Relaxed surfaces of La4IrCd6Sn6 (Im-3m)

Miller indices refer to the conventional cell with roughly a = 9.4 Å. A slab's termination, or an adsorbate's site, needn't be the most stable one. Unless it was free, the lattice is the bulk crystal's, which may come from another functional.

A (411) slab (30 Cd, 5 Ir, 20 La and 30 Sn atoms), relaxed in PBEsol with the first 34 atoms held:
85
Lattice="13.2608 0 0 -6.6304 14.0652 0 0 0 27.6854" pbc="T T F"
Cd -3.315 8.595 11.776
La 0 8.595 11.776
Cd 3.315 8.595 11.776
La 6.63 8.595 11.776
Sn 1.923 2.875 12.24
Sn 11.338 2.875 12.24
Cd 4.973 3.126 12.329
Cd 8.288 3.126 12.329
Sn 6.63 11.846 12.527
Ir 0 4.688 12.881
La -3.315 11.721 12.881
La 3.315 11.721 12.881
Sn 0 11.596 13.235
Cd 4.973 6.251 13.434
Cd 8.288 6.251 13.434
Sn -1.923 6.501 13.522
Sn 1.923 6.501 13.522
La 0 0.781 13.986
Cd 3.315 0.781 13.986
La 6.63 0.781 13.986
Cd 9.946 0.781 13.986
Sn 4.707 9.127 14.45
Sn 8.553 9.127 14.45
Cd -1.658 9.377 14.539
Cd 1.658 9.377 14.539
Sn 6.63 4.032 14.738
La 3.315 3.907 15.091
La 9.946 3.907 15.091
Ir 6.63 10.94 15.091
Sn 0 3.782 15.445
Cd -1.658 12.502 15.644
Cd 1.658 12.502 15.644
Sn -4.707 12.753 15.732
Sn 4.707 12.753 15.732
Sn 4.565 4.805 7.73
Sn 8.696 4.805 7.73
Cd -1.567 4.752 7.803
Cd 1.567 4.752 7.803
Ir 6.63 6.05 8.784
Sn 4.837 7.995 8.938
Sn 8.424 7.995 8.938
Cd -1.883 8.083 9.104
Cd 1.883 8.083 9.104
La 6.63 2.608 9.397
Cd 3.34 2.413 9.544
Cd 9.921 2.413 9.544
La 0 2.645 9.733
Sn -1.844 10.908 9.9
Sn 1.844 10.908 9.9
Cd -4.841 10.798 10.069
Cd 4.841 10.798 10.069
Sn 0 5.758 10.295
La 3.22 5.472 10.704
La 10.041 5.472 10.704
Ir 0 12.503 10.868
Sn 4.735 0.268 11.065
Sn 8.526 0.268 11.065
Cd -4.982 14.047 11.098
Cd 4.982 14.047 11.098
Sn 6.63 5.293 11.219
La 0 6.982 16.093
La 6.63 7.105 16.296
Cd -3.262 6.972 16.397
Cd 3.262 6.972 16.397
Sn 4.595 1.276 16.567
Sn 8.666 1.276 16.567
Cd 1.574 1.555 16.825
Cd 11.687 1.555 16.825
Ir 6.63 2.843 17.028
Sn 0 10.321 17.059
La -3.47 10.16 17.26
La 3.47 10.16 17.26
Sn 6.63 9.996 17.715
Cd -1.697 4.61 17.897
Cd 1.697 4.61 17.897
Sn 4.984 4.86 18.106
Sn 8.277 4.86 18.106
La 6.63 13.098 18.321
Cd -3.292 13.268 18.372
Cd 3.292 13.268 18.372
La 0 13.666 18.369
Sn 0 2.437 19.259
La 3.479 2.3 19.404
La 9.781 2.3 19.404
Sn 6.63 2.806 19.766

A (510) slab (36 Cd, 6 Ir, 24 La and 36 Sn atoms), relaxed in PBEsol with the first 42 atoms held:
102
Lattice="9.3768 0 0 -4.6884 23.9062 0 0 0 27.1334" pbc="T T F"
Sn 4.688 1.011 11.424
Cd 0 1.379 11.498
Cd 0 13.332 11.498
Sn 1.969 3.678 11.958
Ir 4.688 3.678 11.958
Sn 7.408 3.678 11.958
La -2.344 15.631 11.958
La 2.344 15.631 11.958
Cd 0 5.977 12.417
Cd 4.688 17.93 12.417
Sn 4.688 6.345 12.491
Sn 0 17.856 12.785
Cd 2.344 8.275 12.877
Cd 7.033 8.275 12.877
La -2.344 20.228 12.877
La 2.344 20.228 12.877
Sn 4.688 22.601 12.969
Sn 4.688 10.206 13.263
Cd 0 10.574 13.337
Cd 0 22.527 13.337
La 2.344 0.919 13.797
La 7.033 0.919 13.797
Sn -1.969 12.873 13.797
Sn 1.969 12.873 13.797
Ir 4.688 12.873 13.797
Cd 0 3.218 14.256
Cd 0 15.171 14.256
Sn 4.688 15.539 14.33
Sn 4.688 3.145 14.624
La 2.344 5.517 14.716
La 7.033 5.517 14.716
Cd -2.344 17.47 14.716
Cd 2.344 17.47 14.716
Sn 0 7.889 14.808
Sn 4.688 19.401 15.102
Cd 4.688 7.816 15.176
Cd 0 19.769 15.176
La 2.344 10.114 15.636
La 7.033 10.114 15.636
Sn -1.969 22.067 15.636
Sn 1.969 22.067 15.636
Ir 4.688 22.067 15.636
Cd 4.698 7.275 8.006
Sn 6.864 9.233 8.246
Sn 2.545 9.24 8.254
La -2.165 21.03 8.444
Sn 0.013 11.979 8.617
Cd 4.705 11.171 8.684
Ir 0.014 9.422 8.754
Cd 0.004 23.446 8.759
Sn -4.502 23.448 8.989
Sn 4.707 4.336 9.136
Cd -2.113 13.884 9.2
Cd 2.104 13.928 9.197
La 2.541 1.985 9.263
La 6.897 1.999 9.251
Sn -0.029 16.003 9.479
Cd 0.017 4.061 9.691
Cd 4.571 16.316 9.719
Sn -2.756 18.345 9.979
Sn 2.516 18.489 9.985
La 2.334 6.397 10.08
La 7.063 6.39 10.078
Ir -0.121 18.484 10.329
Cd 4.576 20.67 10.385
Sn 0.156 21.102 10.576
Cd 4.697 8.729 10.656
Cd 2.489 22.963 10.808
La 2.357 11.109 11.025
La 7.032 11.107 11.029
Sn 4.688 13.436 10.978
Cd -2.356 23.008 11.018
Sn 0.006 8.586 11.121
Cd 0 12.412 16.007
Sn 0.041 0.832 16.113
Cd 4.701 0.518 16.204
La -2.498 14.621 16.495
La 2.505 14.621 16.505
Cd 7.037 2.747 16.572
Sn 4.686 12.236 16.7
Cd 2.501 2.799 16.795
Sn 0.007 17.024 16.864
Sn 0.158 4.649 17.006
Cd 4.692 17.048 16.976
Cd 4.589 5.074 17.211
Ir -0.105 7.263 17.263
La -2.426 19.425 17.448
La 2.453 19.423 17.446
Sn 2.534 7.26 17.589
Sn 6.63 7.385 17.584
Cd 4.584 9.399 17.831
Cd 0.02 21.639 17.911
Sn -0.017 9.733 18.147
Cd -1.943 11.909 18.313
Cd 1.936 11.887 18.313
La -2.472 23.761 18.339
La 2.556 23.784 18.314
Sn 4.71 21.464 18.394
Sn 0.004 14.151 18.499
Sn 4.9 2.344 18.639
Cd 0.013 2.304 18.804
La 7.231 4.724 19.149

A (210) slab (30 Cd, 5 Ir, 20 La and 30 Sn atoms), relaxed in PBEsol with the first 34 atoms held:
85
Lattice="9.3768 0 0 0 20.9672 0 0 0 27.0041" pbc="T T F"
Sn 1.969 2.097 11.678
Ir 4.688 2.097 11.678
Sn 7.408 2.097 11.678
Cd 4.688 7.339 11.678
Cd 2.344 12.58 11.678
Cd 7.033 12.58 11.678
Cd 4.688 17.822 11.678
Sn 0 7.171 12.013
Sn 0 14.341 12.558
Cd 0 4.193 12.726
La 2.344 9.435 12.726
La 7.033 9.435 12.726
Cd 4.688 14.677 12.726
La 2.344 19.919 12.726
La 7.033 19.919 12.726
Sn 4.688 4.529 12.894
Sn 4.688 11.7 13.439
Cd 0 1.048 13.775
Cd 2.344 6.29 13.775
Cd 7.033 6.29 13.775
Cd 0 11.532 13.775
Ir 0 16.774 13.775
Sn 2.719 16.774 13.775
Sn 6.657 16.774 13.775
Sn 4.688 0.881 14.11
Sn 4.688 8.051 14.655
La 2.344 3.145 14.823
La 7.033 3.145 14.823
Cd 0 8.387 14.823
La 2.344 13.629 14.823
La 7.033 13.629 14.823
Cd 4.688 18.87 14.823
Sn 0 19.206 14.991
Sn 0 5.41 15.536
Sn 0 20.172 7.83
Sn 0 6.402 8.276
Cd 0 17.143 8.555
La 2.497 1.258 8.656
La 6.88 1.258 8.656
Cd 4.688 6.594 8.725
Sn 4.688 3.483 9.126
Cd 0 3.206 9.508
Sn 2.625 8.493 9.509
Sn 6.752 8.493 9.509
Cd 0 13.621 9.525
Cd 2.207 19.038 9.558
Cd 7.17 19.038 9.558
Ir 0 8.425 9.865
Sn 4.688 13.648 10.018
Cd 4.688 10.567 10.422
Sn 4.688 20.607 10.381
Cd 0 0.092 10.613
La 2.366 5.202 10.608
La 7.01 5.202 10.608
Sn 0 10.915 10.619
La 2.212 15.789 10.705
La 7.164 15.789 10.705
Sn 0 18.093 11.452
Ir 4.688 10.448 15.716
Cd 4.688 5.218 15.907
Cd 4.688 15.769 15.909
Sn 2.063 10.558 15.98
Sn 7.314 10.558 15.98
Cd 2.528 20.921 15.983
Cd 6.849 20.921 15.983
Sn 0 1.444 16.426
Sn 0 15.521 16.377
Cd 0 12.531 16.824
La 2.438 7.492 16.909
La 6.939 7.492 16.909
La 2.244 17.776 16.884
La 7.133 17.776 16.884
Cd 4.688 2.166 17.051
Sn 4.688 12.536 17.263
Ir 0 3.643 17.762
Cd 0 9.47 17.778
Cd 2.711 14.591 17.845
Cd 6.666 14.591 17.845
Sn 4.688 20.121 17.891
Sn 2.683 4.462 18.047
Sn 6.694 4.462 18.047
Cd 0 19.907 18.023
La 1.953 1.546 18.839
La 7.424 1.546 18.839
Sn 0 6.033 18.803

A (210) slab (30 Cd, 5 Ir, 20 La and 30 Sn atoms), relaxed in PBEsol with the first 34 atoms held:
85
Lattice="9.3768 0 0 0 20.9672 0 0 0 27.0041" pbc="T T F"
Sn 0 17.99 11.678
Sn 1.969 2.097 12.013
Ir 4.688 2.097 12.013
Sn 7.408 2.097 12.013
Cd 4.688 7.339 12.013
Cd 2.344 12.58 12.013
Cd 7.033 12.58 12.013
Cd 4.688 17.822 12.013
Sn 0 7.171 12.349
Sn 0 14.341 12.894
Cd 0 4.193 13.062
La 2.344 9.435 13.062
La 7.033 9.435 13.062
Cd 4.688 14.677 13.062
La 2.344 19.919 13.062
La 7.033 19.919 13.062
Sn 4.688 4.529 13.23
Sn 4.688 11.7 13.775
Cd 0 1.048 14.11
Cd 2.344 6.29 14.11
Cd 7.033 6.29 14.11
Cd 0 11.532 14.11
Ir 0 16.774 14.11
Sn 2.719 16.774 14.11
Sn 6.657 16.774 14.11
Sn 4.688 0.881 14.446
Sn 4.688 8.051 14.991
La 2.344 3.145 15.159
La 7.033 3.145 15.159
Cd 0 8.387 15.159
La 2.344 13.629 15.159
La 7.033 13.629 15.159
Cd 4.688 18.87 15.159
Sn 0 19.206 15.326
Cd 4.688 19.805 7.87
Sn 0 20.111 8.155
Cd 0 16.999 8.831
La 2.56 1.172 8.977
La 6.817 1.172 8.977
La 2.221 11.426 8.991
La 7.156 11.426 8.991
Cd 4.688 6.491 9.122
Sn 4.688 17.042 9.18
Sn 4.688 3.499 9.489
Cd 2.296 18.861 9.659
Cd 7.081 18.861 9.659
Sn 2.571 8.37 9.783
Sn 6.806 8.37 9.783
Cd 0 13.718 9.759
Cd 0 3.027 9.909
Sn 4.688 13.393 10.068
Ir 0 8.589 10.233
Cd 4.688 10.32 10.833
Cd 0 0.005 10.937
La 2.284 5.22 10.897
La 7.092 5.22 10.897
Sn 4.688 20.593 10.87
La 2.303 15.73 11.008
La 7.073 15.73 11.008
Sn 0 10.948 11.201
Sn 0 5.542 15.72
Ir 4.688 10.471 16.013
Cd 4.688 15.731 16.122
Sn 2.05 10.402 16.34
Sn 7.326 10.402 16.34
Cd 4.688 5.226 16.358
Cd 2.458 0.026 16.452
Cd 6.919 0.026 16.452
Sn 0 15.31 16.763
Cd 0 12.316 17.078
Sn 0 1.711 17.213
La 2.109 17.699 17.164
La 7.268 17.699 17.164
La 2.343 7.278 17.252
La 7.034 7.278 17.252
Cd 4.688 2.194 17.416
Sn 4.688 12.651 17.457
Ir 0 4.207 17.846
Sn 4.688 19.678 18.043
Cd 2.713 14.624 18.23
Cd 6.664 14.624 18.23
Sn 2.554 4.111 18.309
Sn 6.823 4.111 18.309
Cd 0 19.986 18.359
Sn 4.688 16.739 18.97

A (210) slab (30 Cd, 5 Ir, 20 La and 30 Sn atoms), relaxed in PBEsol with the first 27 atoms held:
85
Lattice="9.3768 0 0 0 20.9672 0 0 0 26.1236" pbc="T T F"
Sn 4.688 0.881 11.301
Sn 4.688 8.051 11.846
La 2.344 3.145 12.013
La 7.033 3.145 12.013
Cd 0 8.387 12.013
La 2.344 13.629 12.013
La 7.033 13.629 12.013
Cd 4.688 18.87 12.013
Sn 0 19.206 12.181
Sn 0 5.41 12.726
Cd 2.344 0 13.062
Cd 7.033 0 13.062
Cd 4.688 5.242 13.062
Sn 1.969 10.484 13.062
Ir 4.688 10.484 13.062
Sn 7.408 10.484 13.062
Cd 4.688 15.725 13.062
Sn 0 15.558 13.397
Sn 0 1.761 13.942
Cd 4.688 2.097 14.11
La 2.344 7.339 14.11
La 7.033 7.339 14.11
Cd 0 12.58 14.11
La 2.344 17.822 14.11
La 7.033 17.822 14.11
Sn 4.688 12.916 14.278
Sn 4.688 20.087 14.823
La 6.867 5.114 7.959
Cd 0.217 0.21 8.058
La 2.066 16.005 8.103
Sn 9.347 10.572 8.199
Sn 9.055 17.961 8.552
Sn 7.592 2.148 8.692
Cd 4.686 7.361 8.835
Cd 4.832 17.623 8.833
Sn 2.476 2.051 8.879
Cd 2.059 12.648 8.899
Cd 7.222 12.553 8.912
Sn 9.247 7.27 9.008
Ir 5.054 2.35 9.257
Cd 0.208 4.131 9.673
Sn 9.208 14.473 9.692
Cd 4.724 14.724 9.771
La 6.97 20.066 9.814
La 2.371 19.698 9.881
La 2.456 9.525 9.997
La 6.832 9.507 10.009
Sn 4.549 4.719 10.084
Sn 4.66 11.829 10.492
Cd 2.158 6.314 10.726
Sn 6.793 16.82 10.88
Cd 0.075 1.049 10.981
Cd 7.088 6.335 10.954
Cd 9.372 11.516 11.013
Ir 0.12 16.818 11.042
Sn 2.788 16.743 11.095
Sn 2.788 4.225 15.028
Ir 0.12 4.149 15.081
Cd 9.372 9.451 15.111
Cd 0.075 19.918 15.142
Sn 6.793 4.147 15.244
Cd 7.088 14.632 15.169
Cd 2.158 14.654 15.398
Sn 4.66 9.138 15.632
Sn 4.549 16.248 16.04
La 2.456 11.442 16.126
La 6.832 11.461 16.115
La 2.371 1.269 16.242
La 6.97 0.901 16.31
Cd 4.724 6.243 16.353
Sn 9.208 6.494 16.431
Cd 0.208 16.836 16.451
Ir 5.054 18.617 16.867
Sn 9.247 13.697 17.115
Cd 2.059 8.319 17.225
Cd 7.222 8.414 17.211
Sn 2.476 18.916 17.245
Cd 4.832 3.345 17.291
Cd 4.686 13.606 17.288
Sn 7.592 18.819 17.432
Sn 9.055 3.006 17.572
Sn 9.347 10.395 17.925
La 2.066 4.962 18.02
Cd 0.217 20.757 18.065
La 6.867 15.853 18.165

A (510) slab (36 Cd, 6 Ir, 24 La and 36 Sn atoms), relaxed in PBEsol with the first 37 atoms held:
102
Lattice="9.3768 0 0 -4.6884 23.9062 0 0 0 26.6736" pbc="T T F"
Cd 0 5.977 11.498
Cd 4.688 17.93 11.498
Sn 4.688 6.345 11.571
Sn 0 17.856 11.866
Cd 2.344 8.275 11.958
Cd 7.033 8.275 11.958
La -2.344 20.228 11.958
La 2.344 20.228 11.958
Sn 4.688 22.601 12.049
Sn 4.688 10.206 12.344
Cd 0 10.574 12.417
Cd 0 22.527 12.417
La 2.344 0.919 12.877
La 7.033 0.919 12.877
Sn -1.969 12.873 12.877
Sn 1.969 12.873 12.877
Ir 4.688 12.873 12.877
Cd 0 3.218 13.337
Cd 0 15.171 13.337
Sn 4.688 15.539 13.41
Sn 4.688 3.145 13.705
La 2.344 5.517 13.797
La 7.033 5.517 13.797
Cd -2.344 17.47 13.797
Cd 2.344 17.47 13.797
Sn 0 7.889 13.888
Sn 4.688 19.401 14.183
Cd 4.688 7.816 14.256
Cd 0 19.769 14.256
La 2.344 10.114 14.716
La 7.033 10.114 14.716
Sn -1.969 22.067 14.716
Sn 1.969 22.067 14.716
Ir 4.688 22.067 14.716
Cd 4.688 0.46 15.176
Sn 0 0.828 15.249
Cd 0 12.413 15.176
Cd 0 23.413 7.852
Sn 4.688 23.817 8.142
Sn 0 11.588 8.194
Sn 4.688 4.35 8.301
La 2.549 2.012 8.375
La 6.828 2.012 8.375
Cd -1.955 13.83 8.351
Cd 1.955 13.83 8.351
Sn 0 15.965 8.525
Cd 0 4.091 8.808
Cd 4.688 16.467 8.816
Sn -2.606 18.532 9.05
Sn 2.606 18.532 9.05
La 2.415 6.331 9.241
La 6.962 6.331 9.241
Ir 0 18.423 9.431
Cd 4.688 20.659 9.5
Sn 0 21.041 9.554
Cd 4.688 8.687 9.697
Sn 0 8.743 9.806
Cd -2.46 22.877 9.881
Cd 2.46 22.877 9.881
Sn 4.688 13.533 9.953
La 2.515 11.128 10.179
La 6.862 11.128 10.179
Sn 4.688 0.991 10.586
Cd 0 1.428 10.596
Cd 0 13.348 10.669
Ir 4.688 3.694 11.032
La -2.363 15.658 10.999
La 2.363 15.658 10.999
Sn 2 3.68 11.094
Sn 7.376 3.68 11.094
Sn 0 17.171 15.555
Cd 2.433 2.703 15.719
Cd 6.944 2.703 15.719
Sn 4.688 12.331 15.684
La -2.34 14.643 15.651
La 2.34 14.643 15.651
Sn 0 4.604 15.944
Cd 4.688 17.018 16.025
Cd 4.688 5.141 16.171
Ir 0 7.216 16.374
La -2.328 19.363 16.602
La 2.328 19.363 16.602
Sn 2.658 7.42 16.688
Sn 6.719 7.42 16.688
Cd 4.688 9.522 16.947
Cd 0 21.694 16.978
Sn 0 9.722 17.19
La -2.484 23.768 17.413
La 2.484 23.768 17.413
Cd -2.117 11.841 17.475
Cd 2.117 11.841 17.475
Sn 4.688 21.43 17.552
Sn 4.688 2.424 17.752
Cd 0 2.317 17.921
Ir 0 16.313 17.914
Cd 4.688 14.573 17.992
Sn 0 13.757 18.064
La 2.189 4.722 18.232
La 7.188 4.722 18.232
Sn -2.529 16.51 18.425
Sn 2.529 16.51 18.425
Cd 4.688 18.483 18.678
